Relaxed structures: Ba4SnP

One point defect at a time was put into Ba4SnP: P vacancy; Sn vacancy; P-on-Sn antisite. The perfect cell has 24 atoms. Its lattice was held, and the atoms relaxed.

Ba4SnP (P4/mmm), relaxed in PBEsol (our DFT code):
{"group": "P4/mmm", "cell": {"a": 5.573, "c": 7.897}, "sites": [["Ba", "4i", 0, 0.5, 0.269], ["P", "1d", 0.5, 0.5, 0.5], ["Sn", "1a", 0, 0, 0]]}

Ba4SnP (P4/mmm), relaxed in optB88-vdW (CP2K):
{"group": "P4/mmm", "cell": {"a": 5.717, "c": 8.083}, "sites": [["Ba", "4i", 0, 0.5, 0.267], ["P", "1d", 0.5, 0.5, 0.5], ["Sn", "1a", 0, 0, 0]]}

A neutral P vacancy in Ba4SnP (P4/mmm), 24-atom cell, relaxed in r2SCAN (our DFT code):
{"group": "I4/mmm", "cell": {"a": 11.365, "c": 16.071}, "sites": [["Ba", "16n", 0, 0.2476, 0.3849], ["Ba", "16n", 0, 0.2615, 0.1195], ["P", "2b", 0, 0, 0.5], ["P", "4c", 0, 0.5, 0], ["Sn", "8f", 0.25, 0.25, 0.25]]}

A neutral P vacancy in Ba4SnP (P4/mmm), 24-atom cell, relaxed in PBEsol (our DFT code):
{"group": "I4/mmm", "cell": {"a": 11.146, "c": 15.794}, "sites": [["Ba", "16n", 0, 0.2476, 0.1145], ["Ba", "16n", 0, 0.2614, 0.3809], ["P", "2a", 0, 0, 0], ["P", "4c", 0, 0.5, 0], ["Sn", "8f", 0.25, 0.25, 0.25]]}

A neutral Sn vacancy in Ba4SnP (P4/mmm), 24-atom cell, relaxed in r2SCAN (our DFT code):
{"group": "I4/mmm", "cell": {"a": 11.365, "c": 16.071}, "sites": [["Ba", "16n", 0, 0.2468, 0.3674], ["Ba", "16n", 0, 0.2543, 0.1382], ["P", "8f", 0.25, 0.25, 0.25], ["Sn", "2b", 0, 0, 0.5], ["Sn", "4c", 0, 0.5, 0]]}

A neutral Sn vacancy in Ba4SnP (P4/mmm), 24-atom cell, relaxed in PBEsol (our DFT code):
{"group": "I4/mmm", "cell": {"a": 11.146, "c": 15.794}, "sites": [["Ba", "16n", 0, 0.2471, 0.3666], ["Ba", "16n", 0, 0.254, 0.1386], ["P", "8f", 0.25, 0.25, 0.25], ["Sn", "2b", 0, 0, 0.5], ["Sn", "4c", 0, 0.5, 0]]}

A neutral P-on-Sn antisite in Ba4SnP (P4/mmm), 24-atom cell, relaxed in r2SCAN (our DFT code):
{"group": "I4/mmm", "cell": {"a": 11.365, "c": 16.071}, "sites": [["Ba", "16n", 0, 0.2413, 0.1303], ["Ba", "16n", 0, 0.2485, 0.3658], ["P", "2a", 0, 0, 0], ["P", "8f", 0.25, 0.25, 0.25], ["Sn", "2b", 0, 0, 0.5], ["Sn", "4c", 0, 0.5, 0]]}

A neutral P-on-Sn antisite in Ba4SnP (P4/mmm), 24-atom cell, relaxed in PBEsol (our DFT code):
{"group": "I4/mmm", "cell": {"a": 11.146, "c": 15.794}, "sites": [["Ba", "16n", 0, 0.2408, 0.1302], ["Ba", "16n", 0, 0.2489, 0.3652], ["P", "2a", 0, 0, 0], ["P", "8f", 0.25, 0.25, 0.25], ["Sn", "2b", 0, 0, 0.5], ["Sn", "4c", 0, 0.5, 0]]}

A neutral P-on-Sn antisite in Ba4SnP (P4/mmm), 24-atom cell, relaxed in optB88-vdW (CP2K):
{"group": "I4/mmm", "cell": {"a": 11.434, "c": 16.166}, "sites": [["Ba", "16n", 0, 0.2408, 0.1294], ["Ba", "16n", 0, 0.2497, 0.3658], ["P", "2a", 0, 0, 0], ["P", "8f", 0.25, 0.25, 0.25], ["Sn", "2b", 0, 0, 0.5], ["Sn", "4c", 0, 0.5, 0]]}
